Relaxed point defects in ZrHfNi2Ge2 (P-4m2)

Each is one defect in a periodic cell, named by the atoms that it adds and removes. Nearby atoms may have rearranged, and its site needn't be the most stable one. Unless it was free, the lattice is the bulk crystal's, which may come from another functional.

One Hf vacancy (Ge16Hf7Ni16Zr8, charge -2, atomic moments summing to 1.7 μB), loosely relaxed in r2SCAN:
47
Lattice="0 8.2557 -5.8378 8.2557 0 -5.8378 -8.2557 0 -5.8378" pbc="T T T"
Hf 2.063 6.229 -14.618
Ni -2.041 4.13 -13.136
Ge -2.029 2.066 -11.664
Ge 2.064 2.07 -11.67
Zr 0.025 4.126 -11.654
Zr 4.101 4.128 -11.656
Ge -2.059 6.197 -11.679
Ge 2.063 6.241 -11.703
Ge 6.187 6.196 -11.68
Zr -8.227 8.254 -11.662
Zr -4.159 8.252 -11.662
Ni -4.107 2.07 -10.191
Ni 0.072 2.056 -10.183
Ni 4.043 2.057 -10.169
Ni -4.121 6.173 -10.217
Ni 0.009 6.217 -10.222
Ni 4.12 6.218 -10.222
Ge -0.001 0.003 -8.758
Hf -2.025 2.071 -8.756
Ge -8.252 4.131 -8.757
Ge -4.131 4.129 -8.757
Ge 0.03 4.107 -8.757
Ge 4.107 4.114 -8.757
Hf -2.051 6.187 -8.76
Hf 2.064 6.158 -8.757
Hf 6.184 6.192 -8.76
Ge -4.123 8.253 -8.758
Hf 6.154 2.071 -8.749
Ni 2.065 0.095 -7.363
Ni -2.088 0.007 -7.3
Ni -2.085 4.126 -7.297
Ni 2.068 4.096 -7.309
Ni -6.192 4.154 -7.328
Ni 2.064 8.246 -7.329
Zr -0.003 0.038 -5.857
Zr 4.133 0.039 -5.857
Ge 2.063 2.072 -5.863
Zr 0.003 4.111 -5.86
Zr 4.129 4.109 -5.859
Ge 2.065 6.166 -5.851
Ge -2.103 2.068 -5.823
Ni -0.023 2.071 -4.353
Ni -0.006 6.174 -4.38
Ge 0.005 0.009 -2.924
Ge 4.123 0.01 -2.924
Hf 2.064 2.071 -2.926
Ni -2.039 0.004 -1.464

One Hf vacancy (Ge16Hf7Ni16Zr8, charge -1, atomic moments summing to 0.9 μB), relaxed in r2SCAN:
47
Lattice="0 8.2557 -5.8378 8.2557 0 -5.8378 -8.2557 0 -5.8378" pbc="T T T"
Hf 2.063 6.225 -14.611
Ge -0.008 8.248 -14.594
Ni -2.038 4.127 -13.132
Ge -2.028 2.068 -11.66
Zr 0.029 4.133 -11.658
Zr 4.098 4.132 -11.657
Ge -2.064 6.198 -11.68
Ge 2.062 6.231 -11.702
Ni -4.102 2.066 -10.192
Ni -4.132 6.173 -10.225
Ni 0.004 6.219 -10.228
Ni 4.123 6.22 -10.228
Ni 0.135 2.066 -10.128
Ni 3.998 2.069 -10.123
Ge -4.13 0.008 -8.758
Ge -8.251 4.129 -8.759
Ge -4.132 4.128 -8.758
Ge -0.002 4.137 -8.756
Ge 4.132 4.143 -8.759
Hf -2.063 6.193 -8.76
Hf 2.063 6.17 -8.776
Hf 6.192 6.197 -8.761
Ge -4.119 8.247 -8.759
Hf -2.031 2.068 -8.749
Hf 6.157 2.069 -8.743
Ni 2.067 0.11 -7.379
Ni 2.069 4.044 -7.365
Ni -2.087 0.013 -7.292
Ni -6.191 4.15 -7.328
Ni -2.089 4.123 -7.292
Ni 2.065 8.243 -7.328
Zr 0.001 0.033 -5.859
Zr 4.13 0.036 -5.859
Ge -6.191 2.069 -5.85
Ge 2.061 2.069 -5.859
Zr 0 4.102 -5.857
Zr 4.134 4.1 -5.856
Ge 2.064 6.155 -5.868
Zr -8.226 0.003 -5.821
Zr -4.158 0.006 -5.818
Ge -2.1 2.069 -5.823
Ge -2.064 6.197 -5.843
Ni -0.03 2.066 -4.354
Ni 0.005 6.174 -4.388
Ge 0.002 0.007 -2.921
Hf 2.062 2.068 -2.931
Ni -2.04 0.01 -1.457

One Zr vacancy (Ge16Hf8Ni16Zr7, charge -2, atomic moments summing to 1.7 μB), loosely relaxed in r2SCAN:
47
Lattice="0 8.2557 -5.8378 8.2557 0 -5.8378 -8.2557 0 -5.8378" pbc="T T T"
Ni 0.009 6.286 -16.094
Ni -2.084 8.255 -13.137
Ni 2.082 8.255 -13.136
Zr 0 4.086 -11.678
Ge -2.059 6.193 -11.682
Ge 2.06 6.195 -11.678
Zr -4.163 8.255 -11.663
Zr 4.17 8.254 -11.68
Ni -4.144 2.049 -10.188
Ni 0.014 2.007 -10.212
Ni 4.15 2.059 -10.192
Ni -4.104 6.185 -10.195
Ni 0.001 6.175 -10.221
Ni 4.108 6.196 -10.189
Ge 0.001 0 -8.79
Hf -2.052 2.041 -8.782
Hf 2.068 2.038 -8.775
Ge -4.129 4.121 -8.76
Ge 0.005 4.095 -8.773
Ge 4.134 4.127 -8.759
Ge -8.254 4.166 -8.784
Hf -6.185 6.221 -8.774
Hf 6.196 6.217 -8.778
Hf -2.037 6.186 -8.742
Hf 2.033 6.186 -8.742
Ge -4.096 8.25 -8.748
Ge 0 8.254 -8.739
Ge 4.095 8.253 -8.741
Ni -6.198 4.145 -7.329
Ni -2.063 4.105 -7.327
Ni 2.072 4.105 -7.324
Ni 6.205 4.143 -7.33
Ni -1.997 8.24 -7.3
Ni 1.957 8.245 -7.258
Zr 0 4.157 -5.862
Zr 0 -0.001 -5.843
Ge -6.213 2.04 -5.839
Ge 6.243 2.013 -5.839
Ge -2.061 2.058 -5.839
Ge 2.063 2.057 -5.836
Zr -4.129 4.127 -5.841
Zr 4.145 4.111 -5.84
Ge -2.04 6.209 -5.839
Ge 2.064 6.189 -5.839
Ni 0.001 2.081 -4.382
Hf -2.04 2.051 -2.896
Hf 2.037 2.057 -2.899

One Zr vacancy (Ge16Hf8Ni16Zr7, charge -1, atomic moments summing to 2.6 μB), relaxed in r2SCAN:
47
Lattice="0 8.2557 -5.8378 8.2557 0 -5.8378 -8.2557 0 -5.8378" pbc="T T T"
Ni 0.002 6.313 -16.123
Ge 0.001 8.252 -14.613
Ni -2.083 8.252 -13.136
Ni 2.087 8.252 -13.137
Zr 0.002 4.098 -11.695
Ge -2.058 6.192 -11.677
Ge 2.063 6.192 -11.679
Zr -4.154 8.252 -11.662
Zr 0.002 8.253 -11.678
Zr 4.158 8.252 -11.663
Ni 0.003 1.937 -10.286
Ni -4.146 2.051 -10.185
Ni 4.153 2.051 -10.184
Ni -4.103 6.196 -10.185
Ni 0.003 6.168 -10.219
Ni 4.108 6.197 -10.183
Hf -2.058 2.031 -8.78
Hf 2.065 2.031 -8.78
Ge -4.125 4.125 -8.76
Ge 0.002 4.086 -8.788
Ge 4.129 4.124 -8.76
Hf -6.191 6.218 -8.781
Hf 6.197 6.217 -8.779
Hf -2.032 6.191 -8.738
Hf 2.037 6.191 -8.736
Ge -4.089 8.253 -8.733
Ge 0.003 8.254 -8.744
Ge 4.098 8.252 -8.736
Ni -6.197 4.147 -7.336
Ni -2.052 4.102 -7.335
Ni 2.059 4.102 -7.334
Ni 6.202 4.146 -7.334
Ni -1.935 8.253 -7.231
Ni 1.939 8.253 -7.231
Zr 0.002 4.153 -5.857
Ge -6.189 2.06 -5.841
Ge -2.059 2.058 -5.84
Ge 2.063 2.057 -5.84
Ge 6.197 2.059 -5.84
Zr -4.125 4.124 -5.841
Zr 4.13 4.124 -5.841
Ge -2.06 6.189 -5.838
Ge 2.063 6.19 -5.841
Ni 0.003 2.081 -4.381
Hf -2.032 2.057 -2.9
Hf 2.038 2.057 -2.9
Ge 0.002 4.16 -2.947

One Ge vacancy (Ge15Hf8Ni16Zr8, charge -4), relaxed in r2SCAN:
47
Lattice="0 8.2557 -5.8378 8.2557 0 -5.8378 -8.2557 0 -5.8378" pbc="T T T"
Ni -0.005 6.221 -16.068
Ni -2.031 4.128 -13.128
Ni -2.096 8.247 -13.127
Zr 0.101 4.023 -11.678
Ge -2.065 6.188 -11.679
Ge 2.063 6.203 -11.727
Zr 0 8.254 -11.679
Zr 4.127 8.253 -11.679
Ge -2.078 2.062 -11.63
Ni -4.168 2.061 -10.18
Ni -4.123 6.22 -10.231
Ni -0.004 6.156 -10.23
Ni 4.131 6.156 -10.232
Ni -0.13 2.061 -10.118
Hf 2.064 2.061 -8.9
Ge -0.035 0.024 -8.753
Ge -0.035 4.099 -8.753
Ge 4.163 4.1 -8.753
Ge -8.229 4.16 -8.767
Ge -4.156 4.159 -8.766
Hf 2.064 6.102 -8.824
Hf -2.064 6.189 -8.759
Hf 6.191 6.189 -8.76
Hf -6.192 6.276 -8.826
Ge 0.025 8.217 -8.767
Ge 4.101 8.218 -8.767
Hf -2.151 2.06 -8.693
Hf -6.192 2.061 -8.62
Ni -6.192 4.255 -7.4
Ni 2.063 8.123 -7.398
Ni 2.063 0.037 -7.34
Ni -2.096 4.129 -7.29
Ni 2.064 4.083 -7.34
Ni -2.032 8.249 -7.288
Ge 2.063 6.174 -5.888
Zr -8.155 0.099 -5.84
Zr -4.23 0.099 -5.841
Ge -2.05 2.061 -5.793
Ge 2.063 2.062 -5.842
Zr -4.229 4.023 -5.842
Zr 0.001 4.124 -5.841
Zr 4.127 4.125 -5.841
Ge -2.066 6.189 -5.842
Ni -3.998 2.061 -4.283
Ni 0.041 2.061 -4.342
Ge -4.094 0.023 -2.915
Hf -1.977 2.061 -2.856

One interstitial Ni atom (Ge16Hf8Ni17Zr8, charge +4, atomic moments summing to 1.7 μB), relaxed in r2SCAN:
49
Lattice="0 8.2557 -5.8378 8.2557 0 -5.8378 -8.2557 0 -5.8378" pbc="T T T"
Ni 0.055 6.253 -16.041
Ni 2.066 8.252 -16.012
Ge 0.007 4.115 -14.58
Hf 2.077 6.08 -14.503
Ni -2.021 8.254 -13.185
Ni -6.191 8.254 -13.106
Zr -4.02 8.242 -11.78
Zr -4.118 4.133 -11.66
Zr -0.008 4.121 -11.66
Ge -2.038 6.179 -11.692
Ge 2.065 6.166 -11.658
Zr 0.032 8.253 -11.672
Ni 0.04 2.011 -10.203
Ni 4.074 2.001 -10.205
Ni -4.127 2.063 -10.209
Ni -4.169 6.244 -10.204
Ni 0.001 6.19 -10.208
Ni 4.132 6.187 -10.208
Ge -0.025 0.004 -8.76
Hf -2.069 2.085 -8.777
Hf -2.058 6.171 -8.776
Hf 2.062 6.206 -8.763
Hf 6.189 6.172 -8.773
Ge -4.094 8.249 -8.76
Hf 2.05 2.172 -8.668
Ge -4.125 4.112 -8.744
Ge -0.002 4.143 -8.744
Ge 4.122 4.137 -8.74
Ni 2.066 -0.001 -7.378
Ni -6.189 4.078 -7.278
Ni -2.063 4.127 -7.31
Ni 6.193 4.127 -7.32
Ni 2.064 4.175 -7.28
Ni -2.103 8.254 -7.346
Ge -6.193 2.077 -5.858
Ge -2.043 2.067 -5.854
Ge 6.171 2.074 -5.854
Ge -2.08 6.188 -5.855
Ge 2.072 6.176 -5.859
Zr 4.1 0.001 -5.837
Ge 2.065 2.088 -5.821
Zr -4.12 4.118 -5.827
Zr -0.007 4.135 -5.827
Ni -0.003 2.067 -4.37
Ge -0.014 -0.001 -2.957
Ge 4.146 -0.001 -2.959
Hf 2.066 2.048 -2.925
Hf -2.061 2.08 -2.934
Zr -0.104 0.013 -0.102

Hf in place of one Ni atom (Ge16Hf9Ni15Zr8, charge +2), loosely relaxed in r2SCAN:
48
Lattice="0 8.2557 -5.8378 8.2557 0 -5.8378 -8.2557 0 -5.8378" pbc="T T T"
Ge 0.018 7.862 -14.631
Ni -2.02 8.231 -13.254
Ni 2.046 8.233 -13.249
Ni -2.035 4.105 -13.124
Ni 2.046 4.104 -13.124
Zr -4.097 8.252 -11.751
Ge -2.048 6.181 -11.705
Ge 2.061 6.181 -11.704
Zr 0.006 0.016 -11.627
Ge 2.056 2.06 -11.557
Zr 0.006 4.104 -11.625
Ge -2.05 2.061 -11.524
Ni -4.122 6.193 -10.275
Ni 4.133 6.182 -10.275
Ni 0.007 6.315 -10.271
Hf -0.065 2.06 -9.146
Ge -4.207 4.216 -8.832
Ge 4.203 4.194 -8.827
Ge 0.018 4.517 -8.794
Hf -6.176 6.104 -8.788
Hf 6.187 6.103 -8.789
Hf -2.067 6.274 -8.789
Hf 2.079 6.272 -8.789
Ge -4.051 8.182 -8.828
Ge 4.048 8.161 -8.834
Hf 2.578 2.062 -8.663
Hf -2.684 2.062 -8.579
Ni -2.019 4.147 -7.414
Ni 2.046 4.146 -7.409
Ni -6.21 0.016 -7.288
Ni 6.221 0.016 -7.287
Zr 0.008 0.01 -5.92
Zr 4.111 0 -5.915
Ge -1.999 2.061 -5.863
Ge 2.011 2.061 -5.885
Zr -4.097 4.123 -5.913
Zr 0.009 4.112 -5.918
Zr 4.111 4.119 -5.914
Ge -2.048 6.197 -5.867
Ge 2.061 6.196 -5.865
Ni -3.968 2.059 -4.484
Ni 3.964 2.059 -4.494
Ni 0.001 2.06 -4.404
Ni 0.007 6.061 -4.43
Ge 0.003 0.04 -2.938
Hf -2.011 2.061 -2.895
Hf 2.013 2.061 -2.904
Ge 0.003 4.082 -2.937

Hf in place of one Ni atom (Ge16Hf9Ni15Zr8, charge +4), relaxed in r2SCAN:
48
Lattice="0 8.2557 -5.8378 8.2557 0 -5.8378 -8.2557 0 -5.8378" pbc="T T T"
Ge 0.004 8.185 -14.579
Ni -2.079 8.23 -13.131
Ni 2.086 8.23 -13.131
Zr 0.003 4.332 -11.796
Ge -6.159 6.171 -11.668
Ge -2.091 6.204 -11.668
Ge 2.096 6.206 -11.667
Ge 6.166 6.174 -11.669
Zr 0.002 8.249 -11.675
Zr -4.113 8.253 -11.703
Zr 4.117 8.254 -11.705
Hf -0.006 2.062 -10.205
Ni -4.125 6.187 -10.216
Ni 0.002 6.245 -10.21
Ni 4.13 6.188 -10.216
Ge -4.155 4.164 -8.784
Ge 4.157 4.162 -8.783
Hf -6.191 6.173 -8.751
Hf -2.06 6.204 -8.751
Hf 2.064 6.203 -8.75
Hf 6.195 6.174 -8.753
Ge -4.096 8.214 -8.783
Ge 4.099 8.213 -8.785
Ge 0.003 4.193 -8.741
Hf -2.341 2.061 -8.605
Hf 2.331 2.059 -8.617
Ni -6.175 4.145 -7.342
Ni -2.079 4.147 -7.291
Ni 2.085 4.145 -7.293
Ni 6.18 4.146 -7.345
Ni -2.075 8.231 -7.343
Ni 2.081 8.23 -7.342
Zr 0.005 8.05 -5.954
Ge -6.137 2.06 -5.871
Ge 6.137 2.061 -5.874
Zr -4.113 4.124 -5.864
Zr 4.117 4.123 -5.867
Ge -2.041 2.062 -5.81
Ge 2.046 2.062 -5.814
Zr 0.003 4.129 -5.837
Ni -4.067 2.059 -4.377
Ni 0.002 2.06 -4.374
Ni 4.07 2.06 -4.38
Ni 0.003 6.133 -4.373
Ge 0.001 0.018 -2.951
Ge 0.001 4.103 -2.953
Hf -2.059 2.06 -2.931
Hf 2.062 2.06 -2.931

Hf in place of one Ni atom (Ge16Hf9Ni15Zr8, charge -1, atomic moments summing to 0.8 μB), loosely relaxed in r2SCAN:
48
Lattice="0 8.2557 -5.8378 8.2557 0 -5.8378 -8.2557 0 -5.8378" pbc="T T T"
Ge 0.002 8.191 -14.608
Ni -2.09 8.199 -13.126
Ni 2.096 8.199 -13.126
Zr 0.003 4.306 -11.871
Ge -6.163 6.174 -11.671
Ge -2.102 6.207 -11.665
Ge 2.106 6.207 -11.665
Ge 6.166 6.174 -11.672
Zr 0.002 8.239 -11.709
Ni -4.128 6.181 -10.219
Ni 4.133 6.181 -10.22
Ni 0.003 6.28 -10.212
Hf -0.001 2.199 -10.103
Ge -4.153 4.157 -8.792
Ge 4.155 4.158 -8.792
Hf -6.2 6.181 -8.763
Hf -2.063 6.199 -8.755
Hf 2.068 6.201 -8.754
Hf 6.204 6.182 -8.763
Ge -4.081 8.196 -8.785
Ge 4.081 8.196 -8.784
Ge 0.004 4.315 -8.684
Hf -2.328 2.01 -8.609
Hf 2.328 2.013 -8.611
Ni -6.155 4.143 -7.364
Ni 6.161 4.144 -7.365
Ni -2.093 4.137 -7.3
Ni 2.102 4.139 -7.297
Ni -2.075 8.221 -7.344
Ni 2.078 8.223 -7.342
Zr -4.133 0.004 -5.861
Zr 4.137 0.004 -5.861
Ge -6.176 2.04 -5.859
Ge 6.178 2.039 -5.86
Zr -4.133 4.099 -5.865
Zr 0.003 4.131 -5.857
Zr 4.139 4.099 -5.865
Zr 0.001 8.16 -5.909
Ge -2.04 2.055 -5.807
Ge 2.043 2.055 -5.807
Ni -4.033 2.049 -4.375
Ni 4.036 2.049 -4.376
Ni 0.002 2.058 -4.377
Ni 0.002 6.126 -4.377
Ge 0 4.104 -2.989
Ge 0 0.011 -2.946
Hf -2.053 2.053 -2.912
Hf 2.057 2.053 -2.911

Hf in place of one Ge atom (Ge15Hf9Ni16Zr8, charge +4, atomic moments summing to 1.5 μB), loosely relaxed in r2SCAN:
48
Lattice="0 8.2557 -5.8378 8.2557 0 -5.8378 -8.2557 0 -5.8378" pbc="T T T"
Ni 0.002 6.166 -16.031
Ge 0.038 8.222 -14.609
Ni 2.065 8.221 -13.129
Zr -0.106 4.231 -11.693
Ge -6.191 6.204 -11.653
Ge -2.062 6.189 -11.688
Ge 2.064 6.178 -11.652
Zr -4.019 8.146 -11.693
Hf 2.069 2.061 -11.635
Ni -4.102 2.062 -10.221
Ni 0.058 2.062 -10.242
Ni 4.075 2.062 -10.241
Ni -4.128 6.165 -10.192
Ni 0.001 6.214 -10.193
Ni 4.129 6.215 -10.193
Ge -4.103 0.02 -8.767
Hf -2.041 2.062 -8.791
Ge -4.103 4.105 -8.767
Ge 0.037 4.157 -8.77
Ge 4.091 4.156 -8.772
Hf -6.191 6.165 -8.753
Hf -2.063 6.19 -8.765
Hf 2.065 6.213 -8.754
Hf 6.193 6.191 -8.765
Ge -4.166 8.224 -8.772
Hf 2.063 2.063 -8.568
Ni -2.028 0.003 -7.348
Ni -6.19 0.054 -7.269
Ni -6.19 4.069 -7.268
Ni -2.029 4.121 -7.349
Ni 6.159 4.121 -7.349
Ni 2.065 4.159 -7.291
Ge -2.075 2.063 -5.879
Ge 6.202 2.063 -5.877
Zr -4.019 4.235 -5.855
Ge -2.062 6.191 -5.85
Zr -0.106 8.149 -5.855
Zr 0.011 0.003 -5.842
Zr 4.118 0.003 -5.842
Ge 2.065 2.063 -5.825
Zr 0.012 4.122 -5.842
Zr 4.117 4.122 -5.842
Ni -0.024 2.062 -4.384
Hf -2.081 2.061 -2.951
Hf 2.063 2.062 -3.039
Ge -0.023 0.017 -2.93
Ge -0.024 4.107 -2.931
Ni -2.097 0.003 -1.511

Hf in place of one Ge atom (Ge15Hf9Ni16Zr8, charge +3, atomic moments summing to 0.7 μB), loosely relaxed in r2SCAN:
48
Lattice="0 8.2557 -5.8378 8.2557 0 -5.8378 -8.2557 0 -5.8378" pbc="T T T"
Ni -0.001 6.172 -16.034
Ge 0.03 8.23 -14.608
Ni 2.065 8.226 -13.134
Zr -0.085 4.213 -11.695
Ge -6.192 6.199 -11.668
Ge -2.061 6.188 -11.69
Ge 2.064 6.183 -11.668
Zr -4.036 8.16 -11.694
Hf 2.071 2.059 -11.635
Ni -4.106 2.062 -10.215
Ni 0.049 2.061 -10.231
Ni 4.085 2.061 -10.229
Ni -4.125 6.17 -10.195
Ni -0.001 6.208 -10.196
Ni 4.131 6.21 -10.195
Ge -4.112 0.01 -8.768
Hf -2.059 2.062 -8.778
Ge -4.112 4.115 -8.769
Ge 0.027 4.15 -8.77
Ge 4.1 4.149 -8.77
Hf -6.191 6.182 -8.764
Hf -2.063 6.19 -8.766
Hf 2.065 6.197 -8.766
Hf 6.193 6.191 -8.767
Ge -4.158 8.23 -8.77
Hf 2.063 2.063 -8.567
Ni -6.189 0.047 -7.276
Ni -2.034 0.001 -7.347
Ni -6.189 4.075 -7.275
Ni -2.035 4.124 -7.347
Ni 6.165 4.124 -7.347
Ni 2.065 4.154 -7.296
Ge -2.072 2.063 -5.864
Ge 6.199 2.063 -5.862
Zr -4.037 4.22 -5.857
Ge -2.063 6.192 -5.852
Zr -0.089 8.165 -5.857
Zr 0.01 0.002 -5.842
Zr 4.119 0.002 -5.841
Ge 2.063 2.063 -5.824
Zr 0.01 4.124 -5.842
Zr 4.119 4.123 -5.841
Ni -0.022 2.062 -4.378
Hf 2.063 2.063 -3.037
Ge -0.014 0.007 -2.932
Hf -2.065 2.062 -2.938
Ge -0.014 4.119 -2.932
Ni -2.092 0.001 -1.51

Zr in place of one Ni atom (Ge16Hf8Ni15Zr9, charge +2, atomic moments summing to 1.4 μB), loosely relaxed in r2SCAN:
48
Lattice="0 8.2557 -5.8378 8.2557 0 -5.8378 -8.2557 0 -5.8378" pbc="T T T"
Ge 0.028 8.035 -14.562
Ni -2.072 8.238 -13.17
Ni 2.1 8.233 -13.157
Zr 0.008 4.247 -11.748
Ge -6.161 6.175 -11.672
Ge -2.075 6.202 -11.677
Ge 2.088 6.201 -11.672
Zr 0.009 8.251 -11.703
Ni -4.121 6.192 -10.227
Ni 4.134 6.185 -10.227
Ni 0.007 6.277 -10.227
Zr -0.053 2.049 -9.929
Ge -4.183 4.186 -8.79
Ge 4.178 4.174 -8.788
Hf -6.186 6.149 -8.754
Hf -2.055 6.225 -8.761
Hf 2.069 6.227 -8.755
Hf 6.2 6.153 -8.762
Ge -4.08 8.207 -8.791
Ge 4.076 8.196 -8.794
Hf 2.398 2.068 -8.671
Ge 0.027 4.326 -8.731
Hf -2.484 2.069 -8.614
Ni -6.182 4.13 -7.323
Ni -2.077 4.147 -7.323
Ni 2.103 4.148 -7.314
Ni 6.189 4.135 -7.331
Ni -2.069 8.243 -7.334
Ni 2.077 8.247 -7.327
Zr -4.113 0.003 -5.874
Zr 4.123 -0.001 -5.875
Zr -4.118 4.119 -5.871
Zr 0.01 4.127 -5.863
Zr 4.127 4.122 -5.873
Zr 0.01 8.121 -5.922
Ge -6.18 2.06 -5.83
Ge -2.031 2.063 -5.833
Ge 2.036 2.062 -5.848
Ge 6.155 2.06 -5.849
Ge -2.079 6.177 -5.838
Ni -4.027 2.059 -4.403
Ni 0.003 2.059 -4.389
Ni 4.013 2.059 -4.411
Ni 0.008 6.095 -4.39
Ge 0.002 0.023 -2.954
Hf -2.038 2.061 -2.921
Hf 2.037 2.061 -2.918
Ge 0.002 4.097 -2.95

Zr in place of one Ni atom (Ge16Hf8Ni15Zr9, charge +4, atomic moments summing to 1.4 μB), loosely relaxed in r2SCAN:
48
Lattice="0 8.2557 -5.8378 8.2557 0 -5.8378 -8.2557 0 -5.8378" pbc="T T T"
Ge 0.011 7.83 -14.54
Ni -1.995 8.237 -13.261
Ni 2.022 8.247 -13.268
Ni -2.032 4.109 -13.125
Ni 2.047 4.108 -13.128
Zr -4.083 8.238 -11.757
Zr 4.099 8.251 -11.767
Ge -2.043 6.173 -11.713
Ge 2.059 6.176 -11.716
Zr 0.008 0.02 -11.642
Ge 2.119 2.061 -11.59
Zr 0.008 4.1 -11.638
Ge -2.092 2.06 -11.535
Ni -4.122 6.192 -10.283
Ni 4.132 6.184 -10.282
Ni 0.008 6.273 -10.265
Zr -0.086 2.051 -9.137
Ge -4.216 4.217 -8.843
Ge 4.211 4.187 -8.835
Hf -6.158 6.115 -8.805
Hf 6.17 6.107 -8.8
Hf -2.083 6.272 -8.8
Hf 2.095 6.263 -8.805
Ge -4.043 8.191 -8.836
Ge 4.039 8.16 -8.844
Hf 2.593 2.061 -8.689
Ge 0.012 4.544 -8.711
Hf -2.748 2.06 -8.535
Ni -1.994 4.141 -7.424
Ni 2.022 4.131 -7.43
Ni -6.208 0.014 -7.291
Zr 0.011 0.01 -5.87
Ge -1.989 2.062 -5.856
Ge 2.009 2.062 -5.9
Zr -4.082 4.138 -5.919
Zr 0.011 4.115 -5.87
Zr 4.099 4.124 -5.929
Ge -2.043 6.204 -5.875
Ge 2.059 6.201 -5.879
Ni -3.958 2.06 -4.49
Ni 3.967 2.059 -4.505
Ni 0.002 2.06 -4.39
Ni 0.008 6.107 -4.424
Ge 0.006 0.026 -2.922
Hf -2.003 2.061 -2.891
Hf 2.01 2.062 -2.913
Ge 0.006 4.096 -2.921
Ni -2.032 0.012 -1.45

Zr in place of one Ge atom (Ge15Hf8Ni16Zr9, charge +4, atomic moments summing to 1.4 μB), loosely relaxed in r2SCAN:
48
Lattice="0 8.2557 -5.8378 8.2557 0 -5.8378 -8.2557 0 -5.8378" pbc="T T T"
Ni 0.002 6.166 -16.031
Ge 0.036 8.224 -14.608
Ni 2.065 8.22 -13.129
Zr -0.111 4.234 -11.693
Ge -6.192 6.205 -11.655
Ge -2.062 6.189 -11.688
Ge 2.064 6.177 -11.655
Zr -4.013 8.142 -11.692
Zr 2.07 2.061 -11.628
Ni -4.103 2.062 -10.221
Ni 0.047 2.062 -10.238
Ni 4.086 2.062 -10.237
Ni -4.127 6.165 -10.193
Ni 0.001 6.213 -10.194
Ni 4.129 6.215 -10.193
Ge -4.105 0.018 -8.77
Hf -2.047 2.062 -8.786
Ge -4.104 4.107 -8.769
Ge 0.034 4.155 -8.77
Ge 4.093 4.155 -8.771
Hf -6.191 6.168 -8.756
Hf -2.063 6.19 -8.765
Hf 2.065 6.209 -8.758
Hf 6.193 6.191 -8.765
Ge -4.164 8.226 -8.772
Hf 2.063 2.063 -8.561
Ni -2.028 0.003 -7.348
Ni -6.19 0.051 -7.273
Ni -6.19 4.073 -7.273
Ni -2.029 4.121 -7.349
Ni 6.159 4.122 -7.349
Ni 2.065 4.159 -7.291
Ge -2.072 2.063 -5.876
Ge 6.198 2.063 -5.874
Zr -4.013 4.239 -5.855
Ge -2.062 6.191 -5.851
Zr -0.112 8.146 -5.855
Zr 0.011 0.003 -5.843
Zr 4.118 0.003 -5.843
Ge 2.065 2.063 -5.825
Zr 0.011 4.122 -5.843
Zr 4.117 4.122 -5.842
Ni -0.023 2.062 -4.385
Hf 2.063 2.063 -3.046
Ge -0.022 0.015 -2.932
Hf -2.076 2.061 -2.946
Ge -0.023 4.109 -2.933
Ni -2.097 0.002 -1.511

Zr in place of one Ge atom (Ge15Hf8Ni16Zr9, charge +3, atomic moments summing to 0.7 μB), relaxed in r2SCAN:
48
Lattice="0 8.2557 -5.8378 8.2557 0 -5.8378 -8.2557 0 -5.8378" pbc="T T T"
Ni -0.003 6.172 -16.033
Ge 0.026 8.234 -14.613
Ni 2.064 8.225 -13.135
Zr -0.088 4.218 -11.699
Ge -6.192 6.197 -11.671
Ge -2.061 6.187 -11.688
Ge 2.063 6.185 -11.672
Zr -4.032 8.155 -11.699
Zr 2.071 2.059 -11.614
Ni -4.109 2.063 -10.215
Ni 0.036 2.061 -10.231
Ni 4.097 2.061 -10.23
Ni -4.124 6.17 -10.195
Ni -0.001 6.208 -10.196
Ni 4.132 6.21 -10.195
Ge -4.115 0.009 -8.77
Hf -2.066 2.064 -8.773
Ge -4.114 4.115 -8.769
Ge 0.022 4.143 -8.775
Ge 4.102 4.144 -8.776
Hf -6.192 6.186 -8.767
Hf -2.063 6.19 -8.764
Hf 2.066 6.192 -8.768
Hf 6.193 6.191 -8.765
Ge -4.154 8.236 -8.775
Hf 2.061 2.063 -8.555
Ni -6.189 0.036 -7.279
Ni -2.033 0 -7.348
Ni -6.189 4.086 -7.278
Ni -2.035 4.126 -7.347
Ni 6.165 4.124 -7.348
Ni 2.066 4.156 -7.296
Ni -2.092 8.254 -7.348
Ge -2.068 2.062 -5.86
Ge 6.195 2.063 -5.858
Zr -4.031 4.23 -5.862
Ge -2.063 6.192 -5.85
Zr -0.096 8.156 -5.861
Zr 0.01 0.005 -5.844
Zr 4.121 0.003 -5.844
Ge 2.064 2.063 -5.812
Zr 0.008 4.123 -5.844
Zr 4.119 4.12 -5.844
Ni -0.018 2.061 -4.378
Hf 2.063 2.064 -3.033
Ge -0.013 0.008 -2.932
Hf -2.058 2.06 -2.933
Ge -0.012 4.119 -2.933
